Relaxed structures: P42/mnm MoO2(101) on Fm-3m Al(111)

1 cell of MoO2(101) on 4 of Al(111), with [010] along [1-21]; the film is strained by +0.3% and −0.8% in the plane and +0.5% along its normal. The learned potential PET-MAD placed the film on the substrate, for up to three pairs of terminations. DFT then relaxed up to 6 Å on each side of the interface, with the rest of the substrate held and the rest of the film rigid, and the same atoms of each slab alone.

The interface (24 Al, 10 Mo and 20 O atoms), relaxed in r2SCAN+rVV10:
54
Lattice="0 4.8717 0 -5.6254 0 0 0 0 38.4" pbc="T T F"
Al -4.221 0.803 7.113
Al -1.408 0.803 7.113
Al -2.814 3.239 7.113
Al -0.002 3.239 7.113
Al -5.624 1.62 9.431
Al -2.811 1.62 9.431
Al -4.217 4.056 9.431
Al -1.405 4.056 9.431
Al -2.813 0 11.728
Al 0 0 11.728
Al -4.219 2.436 11.728
Al -1.406 2.436 11.728
Al -4.219 0.812 14.024
Al -1.406 0.812 14.024
Al -2.813 3.248 14.024
Al 0 3.248 14.024
Al -5.612 1.643 16.338
Al -4.194 4.078 16.341
Al -1.404 4.073 16.341
Al -2.802 1.664 16.386
Al -2.777 0.001 18.586
Al -5.593 4.855 18.558
Al -1.379 2.434 18.766
Al -4.22 2.466 18.763
O -1.501 2.34 20.596
O -4.319 2.475 20.59
Mo -0.05 1.093 21.021
Mo -2.857 3.711 21.011
O -3.932 0.199 21.872
O -1.116 4.607 21.877
O -5.584 2.148 22.914
O -2.772 2.655 22.921
Mo -3.906 1.232 23.641
Mo -1.095 3.574 23.643
O -2.352 0.123 24.228
O -5.165 4.682 24.228
O -4.338 2.254 25.294
O -1.526 2.548 25.295
Mo -2.771 1.184 25.859
Mo -5.583 3.62 25.859
O -1.105 0.208 26.615
O -3.918 4.591 26.608
O -2.735 2.167 27.637
O -5.548 2.635 27.635
Mo -1.071 1.245 28.402
Mo -3.885 3.553 28.401
O -5.135 0.103 28.963
O -2.321 4.696 28.968
O -1.44 2.278 30.112
O -4.255 2.522 30.105
Mo -5.545 1.021 30.577
Mo -2.73 3.773 30.579
O -3.969 0.071 31.319
O -1.158 4.729 31.322

The strained slab of P42/mnm MoO2(101) alone (10 Mo and 20 O atoms), relaxed in r2SCAN+rVV10:
30
Lattice="0 4.8717 0 -5.6254 0 0 0 0 24" pbc="T T F"
O -1.442 2.362 6.68
O -4.255 2.487 6.679
Mo -0.021 1.305 7.227
Mo -2.834 3.543 7.227
O -3.804 0.187 7.872
O -0.991 4.662 7.871
O -5.516 2.203 8.944
O -2.704 2.646 8.945
Mo -3.863 1.204 9.714
Mo -1.05 3.644 9.714
O -2.282 0.147 10.274
O -5.095 4.702 10.274
O -4.297 2.27 11.331
O -1.484 2.577 11.331
Mo -2.725 1.207 11.911
Mo -5.537 3.642 11.91
O -1.06 0.231 12.666
O -3.872 4.613 12.659
O -2.689 2.189 13.688
O -5.503 2.657 13.686
Mo -1.025 1.267 14.454
Mo -3.839 3.575 14.453
O -5.089 0.126 15.014
O -2.276 4.718 15.019
O -1.394 2.3 16.164
O -4.209 2.544 16.157
Mo -5.499 1.043 16.629
Mo -2.684 3.795 16.631
O -3.924 0.094 17.371
O -1.112 4.752 17.374
